Relaxed structures: Pm-3m MgAu(111) on Pmn21 AgCu2PS4(010)

8 cells of MgAu(111) on 3 of AgCu2PS4(010), with [1-21] along [100]; the film is strained by +0.2% and −4.9% in the plane and +2.0% along its normal. The learned potential PET-MAD placed the film on the substrate, for up to three pairs of terminations. DFT then relaxed up to 6 Å on each side of the interface, with the rest of the substrate held and the rest of the film rigid, and the same atoms of each slab alone.

The interface (18 Ag, 56 Au, 36 Cu, 56 Mg, 18 P and 72 S atoms), relaxed in r2SCAN+rVV10:
256
Lattice="0 7.5813 0 -18.444 0 0 0 0 44.8" pbc="T T F"
S -13.11 2.127 7.066
S -6.962 2.127 7.066
S -0.814 2.127 7.066
S -13.109 5.477 7.078
S -6.961 5.477 7.078
S -0.813 5.477 7.078
S -16.429 3.796 7.574
S -10.281 3.796 7.574
S -4.133 3.796 7.574
Cu -15.18 1.991 7.865
Cu -9.032 1.991 7.865
Cu -2.884 1.991 7.865
Cu -15.182 5.6 7.87
Cu -9.034 5.6 7.87
Cu -2.886 5.6 7.87
P -12.348 3.799 7.973
P -6.2 3.799 7.973
P -0.052 3.799 7.973
Ag -12.361 0.015 8.307
Ag -6.213 0.015 8.307
Ag -0.065 0.015 8.307
S -15.98 0.005 8.489
S -9.833 0.005 8.489
S -3.685 0.005 8.489
Ag -15.37 3.795 10.042
S -12.825 3.792 10.034
Ag -9.222 3.795 10.042
S -6.677 3.792 10.034
Ag -3.074 3.795 10.042
S -0.529 3.792 10.034
P -15.393 0.003 10.484
P -9.245 0.003 10.484
P -3.097 0.003 10.484
S -13.332 -0.001 10.678
S -7.184 -0.001 10.678
S -1.036 -0.001 10.678
Cu -18.431 1.934 11.207
Cu -12.283 1.934 11.207
Cu -6.135 1.934 11.207
Cu -18.437 5.644 11.213
Cu -12.289 5.644 11.213
Cu -6.141 5.644 11.213
S -16.165 1.702 11.381
S -10.017 1.702 11.381
S -3.869 1.702 11.381
S -16.169 5.887 11.381
S -10.021 5.887 11.381
S -3.873 5.887 11.381
S -13.082 2.115 13.373
S -6.934 2.115 13.373
S -0.786 2.115 13.373
S -13.082 5.466 13.373
S -6.934 5.466 13.373
S -0.786 5.466 13.373
Cu -15.339 1.875 13.517
Cu -9.191 1.875 13.517
Cu -3.043 1.875 13.517
Cu -15.339 5.706 13.517
Cu -9.191 5.706 13.517
Cu -3.043 5.706 13.517
S -16.41 3.791 14.111
S -10.262 3.791 14.111
S -4.114 3.791 14.111
P -12.32 3.791 14.318
P -6.172 3.791 14.318
P -0.024 3.791 14.318
Ag -18.431 0 14.564
Ag -12.283 0 14.564
Ag -6.136 0 14.564
S -15.933 0 14.665
S -9.785 0 14.665
S -3.637 0 14.665
S -12.859 3.791 16.32
S -6.711 3.791 16.32
S -0.563 3.791 16.32
Ag -15.357 3.791 16.421
Ag -9.209 3.791 16.421
Ag -3.062 3.791 16.421
P -15.394 0 16.666
P -9.246 0 16.666
P -3.098 0 16.666
S -13.336 0 16.874
S -7.188 0 16.874
S -1.04 0 16.874
Cu -18.413 1.916 17.467
Cu -12.265 1.916 17.467
Cu -6.117 1.916 17.467
Cu -18.413 5.666 17.467
Cu -12.265 5.666 17.467
Cu -6.117 5.666 17.467
S -16.156 1.676 17.611
S -10.008 1.676 17.611
S -3.86 1.676 17.611
S -16.156 5.906 17.611
S -10.008 5.906 17.611
S -3.86 5.906 17.611
S -13.021 2.13 19.598
S -6.89 2.09 19.643
S -0.735 2.139 19.631
S -6.895 5.447 19.643
S -13.022 5.5 19.564
Cu -9.158 1.924 19.735
Cu -15.256 1.971 19.7
Cu -2.999 1.975 19.71
S -0.739 5.497 19.666
Cu -15.259 5.643 19.71
Cu -9.146 5.62 19.718
Cu -3.015 5.683 19.739
S -10.247 3.783 20.368
S -4.084 3.812 20.43
S -16.332 3.805 20.475
P -18.412 3.813 20.6
P -6.178 3.767 20.637
S -15.862 0.016 20.736
P -12.376 3.835 20.707
Ag -18.375 0.043 20.849
Ag -12.248 0.031 20.763
S -3.5 0.05 20.833
S -9.705 7.551 20.771
Ag -6.021 7.566 20.773
S -0.6 3.746 22.636
Ag -9.239 3.772 22.675
Ag -15.034 3.875 22.702
P -15.435 7.54 22.733
S -6.72 3.706 22.825
Ag -3.127 3.874 22.764
P -9.226 7.472 22.762
P -3.118 0.09 22.855
S -7.139 7.388 23.045
Cu -18.248 1.737 23.239
S -13.385 7.274 23.203
S -1.01 7.473 23.243
S -12.701 3.523 23.626
S -10.021 1.541 23.727
S -16.07 1.678 23.703
S -10.12 5.921 23.731
S -16.322 5.955 23.74
S -4.05 1.702 23.777
S -3.898 6.035 23.906
Cu -6.636 1.792 24.089
Cu -6.146 5.52 24.102
Cu -12.335 1.417 24.244
Cu -0.083 5.404 24.15
Cu -13.587 5.367 24.473
Mg -7.665 3.814 25.649
Mg -14.496 0.047 25.724
Mg -5.128 0.03 25.686
Mg -2.92 3.703 25.734
Mg -9.973 7.532 25.715
Mg -0.677 0.031 25.822
Mg -16.782 3.781 25.784
Mg -12.088 3.707 25.935
Au -7.49 1.258 26.566
Au -5.326 4.976 26.624
Au -0.662 4.989 26.645
Au -14.527 5.024 26.841
Au -16.796 1.224 26.864
Au -12.208 1.162 26.87
Au -9.839 4.958 26.929
Au -2.925 1.195 26.961
Mg -5.302 2.486 27.635
Mg -2.959 6.191 27.644
Mg -7.516 6.298 27.572
Mg -9.814 2.412 27.67
Mg -14.471 2.475 27.709
Mg -0.625 2.477 27.685
Mg -12.207 6.197 27.674
Mg -16.837 6.26 27.673
Au -9.853 7.453 28.547
Au -16.77 3.723 28.633
Au -2.96 3.677 28.593
Au -14.501 7.491 28.643
Au -5.224 7.5 28.586
Au -12.16 3.649 28.735
Au -7.558 3.73 28.663
Au -0.676 7.476 28.708
Mg -7.559 1.142 29.536
Mg -16.788 1.16 29.645
Mg -14.495 4.943 29.649
Mg -5.248 4.949 29.565
Mg -0.654 4.909 29.587
Mg -12.159 1.097 29.66
Mg -2.977 1.155 29.695
Mg -9.86 4.956 29.676
Au -14.484 2.379 30.543
Au -9.85 2.382 30.491
Au -5.295 2.392 30.521
Au -12.192 6.142 30.549
Au -16.798 6.185 30.539
Au -7.544 6.19 30.485
Au -2.958 6.161 30.512
Au -0.644 2.363 30.562
Mg -16.79 3.616 31.54
Mg -12.179 3.616 31.54
Mg -7.568 3.616 31.54
Mg -2.957 3.616 31.54
Mg -14.485 7.407 31.54
Mg -9.873 7.407 31.54
Mg -5.263 7.407 31.54
Mg -0.651 7.407 31.54
Au -16.79 1.089 32.498
Au -12.179 1.089 32.498
Au -7.568 1.089 32.498
Au -2.957 1.089 32.498
Au -14.485 4.88 32.498
Au -9.873 4.88 32.498
Au -5.263 4.88 32.498
Au -0.651 4.88 32.498
Mg -14.485 2.302 33.456
Mg -9.874 2.302 33.456
Mg -5.263 2.302 33.456
Mg -0.652 2.302 33.456
Mg -16.791 6.093 33.456
Mg -12.18 6.093 33.456
Mg -7.569 6.093 33.456
Mg -2.958 6.093 33.456
Au -16.794 3.527 34.411
Au -12.182 3.527 34.411
Au -7.572 3.527 34.411
Au -2.96 3.527 34.411
Au -14.488 7.317 34.411
Au -9.877 7.317 34.411
Au -5.266 7.317 34.411
Au -0.655 7.317 34.411
Mg -16.791 0.964 35.309
Mg -12.181 0.964 35.309
Mg -7.569 0.964 35.309
Mg -2.958 0.964 35.309
Mg -14.486 4.755 35.309
Mg -9.875 4.755 35.309
Mg -5.264 4.755 35.309
Mg -0.653 4.755 35.309
Au -14.484 2.178 36.348
Au -9.873 2.178 36.348
Au -5.262 2.178 36.348
Au -0.651 2.178 36.348
Au -16.79 5.969 36.348
Au -12.179 5.969 36.348
Au -7.568 5.969 36.348
Au -2.957 5.969 36.348
Mg -16.789 3.43 37.333
Mg -12.178 3.43 37.333
Mg -7.567 3.43 37.333
Mg -2.956 3.43 37.333
Mg -14.484 7.22 37.333
Mg -9.873 7.22 37.333
Mg -5.262 7.22 37.333
Mg -0.651 7.22 37.333
Au -16.789 0.86 37.972
Au -12.178 0.86 37.972
Au -7.567 0.86 37.972
Au -2.956 0.86 37.972
Au -14.484 4.65 37.972
Au -9.873 4.65 37.972
Au -5.262 4.65 37.972
Au -0.651 4.65 37.972

The strained slab of Pm-3m MgAu(111) alone (56 Au and 56 Mg atoms), relaxed in r2SCAN+rVV10:
112
Lattice="0 7.5813 0 -18.444 0 0 0 0 25.6" pbc="T T F"
Mg -16.783 3.736 6.734
Mg -12.173 3.735 6.735
Mg -7.562 3.735 6.735
Mg -2.95 3.735 6.735
Mg -14.477 7.525 6.735
Mg -9.868 7.526 6.735
Mg -5.256 7.526 6.735
Mg -0.646 7.526 6.735
Au -16.784 1.17 7.61
Au -12.173 1.17 7.612
Au -7.562 1.17 7.612
Au -2.951 1.17 7.613
Au -14.478 4.96 7.613
Au -9.867 4.961 7.611
Au -5.256 4.96 7.611
Au -0.645 4.96 7.612
Mg -14.479 2.409 8.54
Mg -9.867 2.41 8.539
Mg -5.257 2.41 8.54
Mg -0.645 2.409 8.539
Mg -16.784 6.201 8.538
Mg -12.172 6.2 8.54
Mg -7.561 6.2 8.539
Mg -2.95 6.2 8.54
Au -16.784 3.639 9.576
Au -12.173 3.638 9.576
Au -7.562 3.638 9.577
Au -2.95 3.638 9.576
Au -14.477 7.428 9.577
Au -9.866 7.429 9.576
Au -5.255 7.429 9.576
Au -0.645 7.429 9.577
Mg -16.783 1.09 10.496
Mg -12.172 1.089 10.497
Mg -7.561 1.088 10.497
Mg -2.95 1.089 10.497
Mg -14.478 4.879 10.497
Mg -9.867 4.88 10.496
Mg -5.256 4.88 10.496
Mg -0.645 4.879 10.497
Au -14.477 2.329 11.427
Au -9.866 2.33 11.426
Au -5.255 2.33 11.427
Au -0.644 2.33 11.426
Au -16.783 6.121 11.425
Au -12.172 6.12 11.428
Au -7.561 6.12 11.427
Au -2.95 6.12 11.427
Mg -16.783 3.555 12.44
Mg -12.172 3.555 12.44
Mg -7.561 3.555 12.44
Mg -2.95 3.555 12.44
Mg -14.477 7.345 12.44
Mg -9.866 7.345 12.44
Mg -5.255 7.345 12.44
Mg -0.644 7.345 12.44
Au -16.783 1.028 13.397
Au -12.172 1.028 13.397
Au -7.561 1.028 13.397
Au -2.95 1.028 13.397
Au -14.477 4.818 13.397
Au -9.866 4.818 13.397
Au -5.255 4.818 13.397
Au -0.644 4.818 13.397
Mg -14.478 2.241 14.355
Mg -9.867 2.241 14.355
Mg -5.256 2.241 14.355
Mg -0.645 2.241 14.355
Mg -16.784 6.031 14.355
Mg -12.172 6.031 14.355
Mg -7.561 6.031 14.355
Mg -2.951 6.031 14.355
Au -16.786 3.465 15.31
Au -12.175 3.465 15.31
Au -7.564 3.465 15.31
Au -2.953 3.465 15.31
Au -14.481 7.256 15.31
Au -9.87 7.256 15.31
Au -5.259 7.256 15.31
Au -0.648 7.256 15.31
Mg -16.784 0.902 16.208
Mg -12.173 0.902 16.208
Mg -7.562 0.902 16.208
Mg -2.951 0.902 16.208
Mg -14.479 4.693 16.208
Mg -9.868 4.693 16.208
Mg -5.257 4.693 16.208
Mg -0.646 4.693 16.208
Au -14.477 2.117 17.247
Au -9.866 2.117 17.247
Au -5.255 2.117 17.247
Au -0.644 2.117 17.247
Au -16.783 5.907 17.247
Au -12.172 5.907 17.247
Au -7.561 5.907 17.247
Au -2.95 5.907 17.247
Mg -16.782 3.368 18.232
Mg -12.171 3.368 18.232
Mg -7.56 3.368 18.232
Mg -2.949 3.368 18.232
Mg -14.476 7.159 18.232
Mg -9.865 7.159 18.232
Mg -5.254 7.159 18.232
Mg -0.643 7.159 18.232
Au -16.782 0.798 18.871
Au -12.171 0.798 18.871
Au -7.56 0.798 18.871
Au -2.949 0.798 18.871
Au -14.476 4.589 18.871
Au -9.865 4.589 18.871
Au -5.254 4.589 18.871
Au -0.643 4.589 18.871

The interface (18 Ag, 56 Au, 36 Cu, 56 Mg, 18 P and 72 S atoms), relaxed in r2SCAN+rVV10:
256
Lattice="0 7.5813 0 -18.444 0 0 0 0 44.8" pbc="T T F"
S -13.11 2.127 6.995
S -6.962 2.127 6.995
S -0.814 2.127 6.995
S -13.109 5.477 7.007
S -6.961 5.477 7.007
S -0.813 5.477 7.007
S -16.429 3.796 7.503
S -10.281 3.796 7.503
S -4.133 3.796 7.503
Cu -15.18 1.991 7.794
Cu -9.032 1.991 7.794
Cu -2.884 1.991 7.794
Cu -15.182 5.6 7.799
Cu -9.034 5.6 7.799
Cu -2.886 5.6 7.799
P -12.348 3.799 7.902
P -6.2 3.799 7.902
P -0.052 3.799 7.902
Ag -12.361 0.015 8.236
Ag -6.213 0.015 8.236
Ag -0.065 0.015 8.236
S -15.98 0.005 8.418
S -9.833 0.005 8.418
S -3.685 0.005 8.418
Ag -15.37 3.795 9.971
S -12.825 3.792 9.963
Ag -9.222 3.795 9.971
S -6.677 3.792 9.963
Ag -3.074 3.795 9.971
S -0.529 3.792 9.963
P -15.393 0.003 10.413
P -9.245 0.003 10.413
P -3.097 0.003 10.413
S -13.332 -0.001 10.607
S -7.184 -0.001 10.607
S -1.036 -0.001 10.607
Cu -18.431 1.934 11.136
Cu -12.283 1.934 11.136
Cu -6.135 1.934 11.136
Cu -18.437 5.644 11.142
Cu -12.289 5.644 11.142
Cu -6.141 5.644 11.142
S -16.165 1.702 11.31
S -10.017 1.702 11.31
S -3.869 1.702 11.31
S -16.169 5.887 11.31
S -10.021 5.887 11.31
S -3.873 5.887 11.31
S -13.082 2.115 13.302
S -6.934 2.115 13.302
S -0.786 2.115 13.302
S -13.082 5.466 13.302
S -6.934 5.466 13.302
S -0.786 5.466 13.302
Cu -15.339 1.875 13.446
Cu -9.191 1.875 13.446
Cu -3.043 1.875 13.446
Cu -15.339 5.706 13.446
Cu -9.191 5.706 13.446
Cu -3.043 5.706 13.446
S -16.41 3.791 14.04
S -10.262 3.791 14.04
S -4.114 3.791 14.04
P -12.32 3.791 14.247
P -6.172 3.791 14.247
P -0.024 3.791 14.247
Ag -18.431 0 14.493
Ag -12.283 0 14.493
Ag -6.136 0 14.493
S -15.933 0 14.594
S -9.785 0 14.594
S -3.637 0 14.594
S -12.859 3.791 16.248
S -6.711 3.791 16.248
S -0.563 3.791 16.248
Ag -15.357 3.791 16.349
Ag -9.209 3.791 16.349
Ag -3.062 3.791 16.349
P -15.394 0 16.595
P -9.246 0 16.595
P -3.098 0 16.595
S -13.336 0 16.803
S -7.188 0 16.803
S -1.04 0 16.803
Cu -18.413 1.916 17.396
Cu -12.265 1.916 17.396
Cu -6.117 1.916 17.396
Cu -18.413 5.666 17.396
Cu -12.265 5.666 17.396
Cu -6.117 5.666 17.396
S -16.156 1.676 17.54
S -10.008 1.676 17.54
S -3.86 1.676 17.54
S -16.156 5.906 17.54
S -10.008 5.906 17.54
S -3.86 5.906 17.54
Cu -15.27 1.945 19.647
Cu -9.156 1.94 19.648
S -13.018 2.114 19.588
S -6.901 2.113 19.555
S -0.745 2.106 19.558
S -6.883 5.443 19.555
S -13.038 5.461 19.556
S -0.75 5.46 19.552
Cu -9.136 5.611 19.63
Cu -3.013 5.589 19.643
Cu -15.293 5.675 19.648
Cu -3.007 1.928 19.657
S -16.347 3.801 20.327
S -10.192 3.787 20.412
P -18.422 3.787 20.51
P -6.135 3.774 20.548
S -4.054 3.759 20.451
P -12.264 3.797 20.55
Ag -6.029 7.574 20.615
S -15.894 0.026 20.688
S -3.542 7.545 20.71
S -9.717 7.557 20.655
Ag -12.222 7.539 20.752
Ag -18.405 7.573 20.758
S -6.708 3.805 22.567
S -0.47 3.762 22.56
S -12.811 3.873 22.602
Ag -15.29 3.613 22.671
P -15.42 7.534 22.69
P -9.293 7.524 22.666
P -3.133 7.465 22.726
Ag -2.929 3.559 22.889
Ag -9.191 3.677 22.869
S -7.195 7.576 22.894
S -13.377 0.273 22.998
S -1.059 7.499 23.042
Cu -12.278 5.957 23.359
S -10.216 1.538 23.622
S -16.133 5.836 23.573
S -3.987 5.764 23.571
S -16.247 1.558 23.748
S -10.04 5.896 23.676
S -3.996 1.476 23.756
Cu -6.291 1.882 23.814
Cu -0.086 1.824 23.871
Cu -18.431 5.65 23.927
Cu -6.293 5.748 23.993
Cu -12.538 2.499 24.573
Au -0.95 3.688 25.564
Au -14.687 3.76 25.598
Au -7.542 7.524 25.62
Au -10.297 3.564 25.742
Au -5.856 3.723 25.655
Au -12.731 7.435 25.653
Au -17.402 7.368 25.78
Au -3.31 7.432 25.874
Mg -10.164 0.864 26.12
Mg -3.383 4.786 26.147
Mg -15.036 1.175 26.161
Mg -8.095 5.006 26.268
Mg -1.092 1.191 26.427
Mg -17.099 4.782 26.395
Mg -12.474 4.934 26.398
Mg -5.477 1.23 26.511
Au -12.547 2.282 27.237
Au -7.991 2.369 27.198
Au -1.107 6.086 27.191
Au -5.612 6.115 27.317
Au -14.892 6.206 27.292
Au -17.164 2.292 27.493
Au -3.282 2.439 27.523
Au -10.256 6.117 27.539
Mg -14.815 3.591 28.309
Mg -12.575 7.365 28.341
Mg -7.916 7.407 28.303
Mg -10.253 3.488 28.388
Mg -5.67 3.588 28.379
Mg -0.992 3.633 28.361
Mg -17.216 7.282 28.404
Mg -3.315 7.328 28.449
Au -14.89 1.015 29.211
Au -7.952 4.815 29.23
Au -10.246 0.956 29.308
Au -5.629 1.008 29.345
Au -1.022 1.033 29.312
Au -17.128 4.749 29.332
Au -12.532 4.787 29.291
Au -3.332 4.775 29.329
Mg -12.568 2.24 30.212
Mg -7.947 2.264 30.216
Mg -14.841 6.046 30.227
Mg -5.65 6.03 30.235
Mg -1.018 6.043 30.225
Mg -17.148 2.228 30.296
Mg -3.325 2.243 30.308
Mg -10.235 6.014 30.307
Au -14.854 3.479 31.227
Au -10.243 3.479 31.227
Au -5.632 3.479 31.227
Au -1.021 3.479 31.227
Au -17.159 7.27 31.227
Au -12.548 7.27 31.227
Au -7.937 7.27 31.227
Au -3.326 7.27 31.227
Mg -14.854 0.952 32.185
Mg -10.243 0.952 32.185
Mg -5.632 0.952 32.185
Mg -1.021 0.952 32.185
Mg -17.159 4.743 32.185
Mg -12.548 4.743 32.185
Mg -7.937 4.743 32.185
Mg -3.326 4.743 32.185
Au -17.161 2.172 33.143
Au -12.55 2.172 33.143
Au -7.939 2.172 33.143
Au -3.328 2.172 33.143
Au -14.855 5.963 33.143
Au -10.244 5.963 33.143
Au -5.633 5.963 33.143
Au -1.022 5.963 33.143
Mg -14.853 3.397 34.098
Mg -10.242 3.397 34.098
Mg -5.631 3.397 34.098
Mg -1.02 3.397 34.098
Mg -17.159 7.188 34.098
Mg -12.547 7.188 34.098
Mg -7.936 7.188 34.098
Mg -3.325 7.188 34.098
Au -14.856 0.827 35.02
Au -10.245 0.827 35.02
Au -5.634 0.827 35.02
Au -1.023 0.827 35.02
Au -17.162 4.617 35.02
Au -12.55 4.617 35.02
Au -7.939 4.617 35.02
Au -3.329 4.617 35.02
Mg -17.16 2.064 36.042
Mg -12.549 2.064 36.042
Mg -7.938 2.064 36.042
Mg -3.327 2.064 36.042
Mg -14.855 5.854 36.042
Mg -10.244 5.854 36.042
Mg -5.633 5.854 36.042
Mg -1.022 5.854 36.042
Au -14.851 3.301 36.964
Au -10.24 3.301 36.964
Au -5.63 3.301 36.964
Au -1.019 3.301 36.964
Au -17.157 7.092 36.964
Au -12.546 7.092 36.964
Au -7.935 7.092 36.964
Au -3.324 7.092 36.964
Mg -14.854 0.742 37.885
Mg -10.243 0.742 37.885
Mg -5.632 0.742 37.885
Mg -1.021 0.742 37.885
Mg -17.159 4.532 37.885
Mg -12.548 4.532 37.885
Mg -7.937 4.532 37.885
Mg -3.326 4.532 37.885

The strained slab of Pm-3m MgAu(111) alone (56 Au and 56 Mg atoms), relaxed in r2SCAN+rVV10:
112
Lattice="0 7.5813 0 -18.444 0 0 0 0 25.6" pbc="T T F"
Au -14.848 3.597 6.756
Au -10.237 3.597 6.756
Au -5.626 3.597 6.756
Au -1.015 3.597 6.756
Au -17.154 7.387 6.756
Au -12.543 7.387 6.756
Au -7.931 7.387 6.756
Au -3.321 7.387 6.756
Mg -14.848 1.037 7.268
Mg -10.237 1.037 7.268
Mg -5.626 1.037 7.268
Mg -1.015 1.037 7.268
Mg -17.154 4.827 7.268
Mg -12.543 4.827 7.268
Mg -7.931 4.827 7.268
Mg -3.321 4.827 7.268
Au -17.154 2.309 8.308
Au -12.543 2.309 8.308
Au -7.932 2.309 8.308
Au -3.321 2.309 8.308
Au -14.848 6.1 8.308
Au -10.237 6.1 8.308
Au -5.626 6.1 8.308
Au -1.015 6.1 8.308
Mg -14.848 3.514 9.386
Mg -10.237 3.514 9.386
Mg -5.626 3.514 9.386
Mg -1.015 3.514 9.386
Mg -17.153 7.305 9.386
Mg -12.542 7.305 9.386
Mg -7.931 7.305 9.386
Mg -3.32 7.305 9.386
Au -14.848 0.944 10.254
Au -10.237 0.944 10.254
Au -5.626 0.944 10.254
Au -1.015 0.944 10.254
Au -17.153 4.735 10.254
Au -12.542 4.735 10.254
Au -7.931 4.735 10.254
Au -3.32 4.735 10.254
Mg -17.153 2.193 11.231
Mg -12.542 2.193 11.231
Mg -7.931 2.193 11.231
Mg -3.32 2.193 11.231
Mg -14.848 5.983 11.231
Mg -10.237 5.983 11.231
Mg -5.626 5.983 11.231
Mg -1.015 5.983 11.231
Au -14.848 3.423 12.209
Au -10.237 3.423 12.209
Au -5.626 3.423 12.209
Au -1.015 3.423 12.209
Au -17.153 7.214 12.209
Au -12.542 7.214 12.209
Au -7.931 7.214 12.209
Au -3.32 7.214 12.209
Mg -14.848 0.896 13.166
Mg -10.237 0.896 13.166
Mg -5.626 0.896 13.166
Mg -1.015 0.896 13.166
Mg -17.153 4.687 13.166
Mg -12.542 4.687 13.166
Mg -7.931 4.687 13.166
Mg -3.32 4.687 13.166
Au -17.155 2.116 14.125
Au -12.544 2.116 14.125
Au -7.933 2.116 14.125
Au -3.322 2.116 14.125
Au -14.849 5.907 14.125
Au -10.238 5.907 14.125
Au -5.627 5.907 14.125
Au -1.016 5.907 14.125
Mg -14.847 3.342 15.08
Mg -10.236 3.342 15.08
Mg -5.625 3.342 15.08
Mg -1.014 3.342 15.08
Mg -17.152 7.132 15.08
Mg -12.541 7.132 15.08
Mg -7.931 7.132 15.08
Mg -3.32 7.132 15.08
Au -14.85 0.771 16.002
Au -10.239 0.771 16.002
Au -5.628 0.771 16.002
Au -1.017 0.771 16.002
Au -17.155 4.562 16.002
Au -12.544 4.562 16.002
Au -7.934 4.562 16.002
Au -3.322 4.562 16.002
Mg -17.154 2.008 17.024
Mg -12.543 2.008 17.024
Mg -7.932 2.008 17.024
Mg -3.321 2.008 17.024
Mg -14.849 5.798 17.024
Mg -10.238 5.798 17.024
Mg -5.627 5.798 17.024
Mg -1.016 5.798 17.024
Au -14.845 3.245 17.946
Au -10.234 3.245 17.946
Au -5.623 3.245 17.946
Au -1.013 3.245 17.946
Au -17.151 7.036 17.946
Au -12.54 7.036 17.946
Au -7.929 7.036 17.946
Au -3.318 7.036 17.946
Mg -14.848 0.686 18.867
Mg -10.237 0.686 18.867
Mg -5.626 0.686 18.867
Mg -1.015 0.686 18.867
Mg -17.153 4.476 18.867
Mg -12.542 4.476 18.867
Mg -7.931 4.476 18.867
Mg -3.32 4.476 18.867
